Relaxed structures: R-3m Bi2Te3(0001) on Fd-3m Si(100)

7 cells of Bi2Te3(0001) on 8 of Si(100), with [10-10] along [011]; the film is strained by +0.9% and −0.1% in the plane and −0.4% along its normal. The learned potential PET-MAD placed the film on the substrate, for up to three pairs of terminations. DFT then relaxed up to 6 Å on each side of the interface, with the rest of the substrate held and the rest of the film rigid, and the same atoms of each slab alone.

The interface (42 Bi, 16 H, 136 Si and 63 Te atoms), relaxed in r2SCAN+rVV10:
257
Lattice="-7.6806 0 0 -3.8403 -15.3612 0 0 0 67.2" pbc="T T F"
H -9.598 -13.702 6.695
H -5.758 -13.702 6.695
H -9.598 -9.861 6.695
H -5.758 -9.861 6.695
H -5.758 -6.021 6.695
H -1.918 -6.021 6.695
H -5.758 -2.181 6.695
H -1.918 -2.181 6.695
H -9.606 -11.671 7.845
H -5.766 -11.671 7.845
H -9.606 -7.83 7.845
H -5.766 -7.83 7.845
H -5.766 -3.99 7.845
H -1.926 -3.99 7.845
H -5.766 -0.15 7.845
H -1.926 -0.15 7.845
Si -9.601 -13.138 8.069
Si -5.761 -13.138 8.069
Si -9.601 -9.298 8.069
Si -5.761 -9.298 8.069
Si -5.761 -5.457 8.069
Si -1.92 -5.457 8.069
Si -5.761 -1.617 8.069
Si -1.92 -1.617 8.069
Si -7.682 -13.466 9.36
Si -3.842 -13.466 9.36
Si -7.682 -9.625 9.36
Si -3.842 -9.625 9.36
Si -7.682 -5.785 9.36
Si -3.842 -5.785 9.36
Si -7.682 -1.945 9.36
Si -3.842 -1.945 9.36
Si -7.68 -11.543 10.716
Si -3.84 -11.543 10.716
Si -7.68 -7.703 10.716
Si -3.84 -7.703 10.716
Si -7.68 -3.863 10.716
Si -3.84 -3.863 10.716
Si -7.68 -0.022 10.716
Si -3.84 -0.022 10.716
Si -9.601 -15.359 12.072
Si -5.761 -15.359 12.072
Si -9.601 -11.519 12.072
Si -5.761 -11.519 12.072
Si -5.761 -7.679 12.072
Si -1.921 -7.679 12.072
Si -5.761 -3.838 12.072
Si -1.921 -3.838 12.072
Si -9.601 -13.441 13.427
Si -5.76 -13.441 13.427
Si -9.601 -9.601 13.427
Si -5.76 -9.601 13.427
Si -5.76 -5.76 13.427
Si -1.92 -5.76 13.427
Si -5.76 -1.92 13.427
Si -1.92 -1.92 13.427
Si -7.681 -13.441 14.784
Si -3.84 -13.441 14.784
Si -7.681 -9.601 14.784
Si -3.84 -9.601 14.784
Si -7.681 -5.76 14.784
Si -3.84 -5.76 14.784
Si -7.681 -1.92 14.784
Si -3.84 -1.92 14.784
Si -7.681 -11.521 16.142
Si -3.84 -11.521 16.142
Si -7.681 -7.681 16.142
Si -3.84 -7.681 16.142
Si -7.681 -3.84 16.142
Si -3.84 -3.84 16.142
Si -3.84 0 16.142
Si 0 0 16.142
Si -9.601 -11.521 17.5
Si -5.76 -11.521 17.5
Si -5.76 -7.681 17.5
Si -1.92 -7.681 17.5
Si -5.76 -3.84 17.5
Si -1.92 -3.84 17.5
Si -5.76 0 17.5
Si -1.92 0 17.5
Si -9.601 -13.441 18.858
Si -5.76 -13.441 18.858
Si -9.601 -9.601 18.858
Si -5.76 -9.601 18.858
Si -5.76 -5.76 18.858
Si -1.92 -5.76 18.858
Si -5.76 -1.92 18.858
Si -1.92 -1.92 18.858
Si -7.681 -13.441 20.215
Si -3.84 -13.441 20.215
Si -7.681 -9.601 20.215
Si -3.84 -9.601 20.215
Si -7.681 -5.76 20.215
Si -3.84 -5.76 20.215
Si -7.681 -1.92 20.215
Si -3.84 -1.92 20.215
Si -7.681 -11.521 21.573
Si -3.84 -11.521 21.573
Si -7.681 -7.681 21.573
Si -3.84 -7.681 21.573
Si -7.681 -3.84 21.573
Si -3.84 -3.84 21.573
Si -3.84 0 21.573
Si 0 0 21.573
Si -9.601 -11.521 22.931
Si -5.76 -11.521 22.931
Si -5.76 -7.681 22.931
Si -1.92 -7.681 22.931
Si -5.76 -3.84 22.931
Si -1.92 -3.84 22.931
Si -5.76 0 22.931
Si -1.92 0 22.931
Si -9.601 -13.441 24.289
Si -5.76 -13.441 24.289
Si -9.601 -9.601 24.289
Si -5.76 -9.601 24.289
Si -5.76 -5.76 24.289
Si -1.92 -5.76 24.289
Si -5.76 -1.92 24.289
Si -1.92 -1.92 24.289
Si -7.697 -13.429 25.599
Si -3.833 -9.694 25.649
Si -7.687 -9.526 25.642
Si -3.842 -5.841 25.642
Si -3.854 -1.93 25.595
Si -3.833 -13.454 25.721
Si -7.677 -5.676 25.65
Si -7.674 -1.903 25.719
Si -7.703 -11.491 26.91
Si -3.856 -3.87 26.9
Si -3.865 -0.001 26.916
Si -3.808 -7.803 26.994
Si -7.654 -7.569 26.996
Si -3.857 -11.546 27.136
Si -7.691 -3.817 27.125
Si -0.024 0.001 27.144
Si -5.729 -7.726 28.348
Si -5.897 -15.353 28.377
Si -9.523 -11.512 28.428
Si -5.891 -11.54 28.368
Si -9.57 -7.661 28.368
Si -5.678 -3.855 28.405
Si -2.039 -3.811 28.36
Si -5.688 -0.002 28.436
Si -8.791 -9.549 29.533
Si -4.983 -5.825 29.5
Si -8.748 -13.433 29.56
Si -6.402 -9.607 29.623
Si -2.604 -5.749 29.56
Si -4.924 -1.943 29.556
Si -6.363 -13.444 29.715
Si -2.536 -1.908 29.689
Te -9.683 -13.312 32.023
Te -5.771 -11.079 31.989
Te -9.613 -8.95 31.993
Te -5.741 -6.652 31.955
Te -1.909 -4.535 31.969
Te -5.82 -2.263 32.016
Te -1.94 -0.129 32.039
Bi -8.32 -11.072 33.745
Bi -4.449 -4.569 33.739
Bi -4.599 -8.989 33.842
Bi -8.342 -6.602 33.825
Bi -4.502 -0.124 33.765
Bi -4.712 -13.299 33.891
Bi -0.848 -2.27 33.885
Te -7.044 -13.299 35.802
Te -3.13 -11.055 35.821
Te -7.038 -8.94 35.763
Te -3.175 -6.662 35.76
Te -6.973 -4.558 35.792
Te -3.2 -2.292 35.786
Te -6.957 -0.118 35.874
Bi -9.566 -13.286 37.873
Bi -5.725 -11.092 37.873
Bi -9.566 -8.897 37.873
Bi -5.725 -6.703 37.873
Bi -1.885 -4.508 37.873
Bi -5.725 -2.314 37.873
Bi -1.885 -0.119 37.873
Te -4.44 -13.289 39.584
Te -8.28 -11.094 39.584
Te -4.44 -8.9 39.584
Te -8.28 -6.705 39.584
Te -4.44 -4.511 39.584
Te -0.599 -2.317 39.584
Te -4.44 -0.122 39.584
Te -7.017 -13.286 42.584
Te -3.177 -11.091 42.584
Te -7.017 -8.897 42.584
Te -3.177 -6.702 42.584
Te -7.017 -4.508 42.584
Te -3.177 -2.313 42.584
Te -7.017 -0.119 42.584
Bi -9.57 -13.284 44.293
Bi -5.73 -11.089 44.293
Bi -9.57 -8.895 44.293
Bi -5.73 -6.7 44.293
Bi -1.889 -4.506 44.293
Bi -5.73 -2.312 44.293
Bi -1.889 -0.117 44.293
Te -4.446 -13.287 46.324
Te -8.286 -11.092 46.324
Te -4.446 -8.898 46.324
Te -8.286 -6.703 46.324
Te -4.446 -4.509 46.324
Te -0.605 -2.314 46.324
Te -4.446 -0.12 46.324
Bi -7.006 -13.286 48.357
Bi -3.165 -11.092 48.357
Bi -7.006 -8.897 48.357
Bi -3.165 -6.703 48.357
Bi -7.006 -4.508 48.357
Bi -3.165 -2.314 48.357
Bi -7.006 -0.119 48.357
Te -9.56 -13.289 50.068
Te -5.72 -11.094 50.068
Te -9.56 -8.9 50.068
Te -5.72 -6.705 50.068
Te -1.88 -4.511 50.068
Te -5.72 -2.317 50.068
Te -1.879 -0.122 50.068
Te -4.457 -13.286 53.069
Te -8.297 -11.091 53.069
Te -4.457 -8.897 53.069
Te -8.297 -6.702 53.069
Te -4.457 -4.508 53.069
Te -0.617 -2.313 53.069
Te -4.457 -0.119 53.069
Bi -7.01 -13.284 54.777
Bi -3.17 -11.089 54.777
Bi -7.01 -8.895 54.777
Bi -3.17 -6.7 54.777
Bi -7.01 -4.506 54.777
Bi -3.17 -2.312 54.777
Bi -7.01 -0.117 54.777
Te -9.555 -13.285 56.804
Te -5.714 -11.09 56.804
Te -9.555 -8.896 56.804
Te -5.714 -6.701 56.804
Te -1.874 -4.507 56.804
Te -5.714 -2.312 56.804
Te -1.874 -0.118 56.804
Bi -4.422 -13.283 58.862
Bi -8.262 -11.089 58.862
Bi -4.422 -8.894 58.862
Bi -8.262 -6.7 58.862
Bi -4.422 -4.505 58.862
Bi -0.582 -2.311 58.862
Bi -4.422 -0.117 58.862
Te -6.974 -13.286 60.56
Te -3.134 -11.091 60.56
Te -6.974 -8.897 60.56
Te -3.134 -6.702 60.56
Te -6.974 -4.508 60.56
Te -3.134 -2.313 60.56
Te -6.974 -0.119 60.56

The strained slab of R-3m Bi2Te3(0001) alone (42 Bi and 63 Te atoms), relaxed in r2SCAN+rVV10:
105
Lattice="-7.6806 0 0 -3.8403 -15.3612 0 0 0 43.2" pbc="T T F"
Te -9.685 -13.292 7.38
Te -5.845 -11.098 7.38
Te -9.685 -8.903 7.38
Te -5.845 -6.709 7.38
Te -2.005 -4.514 7.38
Te -5.845 -2.32 7.38
Te -2.005 -0.126 7.38
Bi -4.563 -13.291 9.075
Bi -8.403 -11.097 9.075
Bi -4.563 -8.902 9.075
Bi -8.403 -6.708 9.075
Bi -4.563 -4.513 9.075
Bi -0.722 -2.319 9.075
Bi -4.563 -0.124 9.075
Te -7.115 -13.292 11.113
Te -3.275 -11.098 11.113
Te -7.115 -8.903 11.113
Te -3.275 -6.709 11.113
Te -7.115 -4.515 11.113
Te -3.275 -2.32 11.113
Te -7.115 -0.126 11.113
Bi -9.667 -13.291 13.148
Bi -5.827 -11.096 13.148
Bi -9.667 -8.902 13.148
Bi -5.827 -6.707 13.148
Bi -1.987 -4.513 13.148
Bi -5.827 -2.318 13.148
Bi -1.987 -0.124 13.148
Te -4.541 -13.293 14.859
Te -8.382 -11.099 14.859
Te -4.541 -8.905 14.859
Te -8.382 -6.71 14.859
Te -4.541 -4.516 14.859
Te -0.701 -2.321 14.859
Te -4.541 -0.127 14.859
Te -7.119 -13.29 17.859
Te -3.278 -11.096 17.859
Te -7.119 -8.902 17.859
Te -3.278 -6.707 17.859
Te -7.119 -4.513 17.859
Te -3.278 -2.318 17.859
Te -7.119 -0.124 17.859
Bi -9.672 -13.288 19.568
Bi -5.831 -11.094 19.568
Bi -9.671 -8.899 19.568
Bi -5.831 -6.705 19.568
Bi -1.991 -4.511 19.568
Bi -5.831 -2.316 19.568
Bi -1.991 -0.122 19.568
Te -4.547 -13.291 21.599
Te -8.387 -11.097 21.599
Te -4.547 -8.902 21.599
Te -8.387 -6.708 21.599
Te -4.547 -4.514 21.599
Te -0.707 -2.319 21.599
Te -4.547 -0.125 21.599
Bi -7.107 -13.291 23.632
Bi -3.267 -11.096 23.632
Bi -7.107 -8.902 23.632
Bi -3.267 -6.707 23.632
Bi -7.107 -4.513 23.632
Bi -3.267 -2.318 23.632
Bi -7.107 -0.124 23.632
Te -9.662 -13.293 25.343
Te -5.821 -11.099 25.343
Te -9.662 -8.905 25.343
Te -5.821 -6.71 25.343
Te -1.981 -4.516 25.343
Te -5.821 -2.321 25.343
Te -1.981 -0.127 25.343
Te -4.559 -13.29 28.343
Te -8.399 -11.096 28.343
Te -4.559 -8.902 28.343
Te -8.399 -6.707 28.343
Te -4.559 -4.513 28.343
Te -0.718 -2.318 28.343
Te -4.559 -0.124 28.343
Bi -7.111 -13.288 30.052
Bi -3.271 -11.094 30.052
Bi -7.111 -8.899 30.052
Bi -3.271 -6.705 30.052
Bi -7.111 -4.511 30.052
Bi -3.271 -2.316 30.052
Bi -7.111 -0.122 30.052
Te -9.656 -13.289 32.079
Te -5.816 -11.095 32.079
Te -9.656 -8.9 32.079
Te -5.816 -6.706 32.079
Te -1.976 -4.511 32.079
Te -5.816 -2.317 32.079
Te -1.976 -0.123 32.079
Bi -4.524 -13.288 34.137
Bi -8.364 -11.093 34.137
Bi -4.524 -8.899 34.137
Bi -8.364 -6.705 34.137
Bi -4.524 -4.51 34.137
Bi -0.683 -2.316 34.137
Bi -4.524 -0.121 34.137
Te -7.075 -13.29 35.835
Te -3.235 -11.096 35.835
Te -7.075 -8.902 35.835
Te -3.235 -6.707 35.835
Te -7.075 -4.513 35.835
Te -3.235 -2.318 35.835
Te -7.075 -0.124 35.835
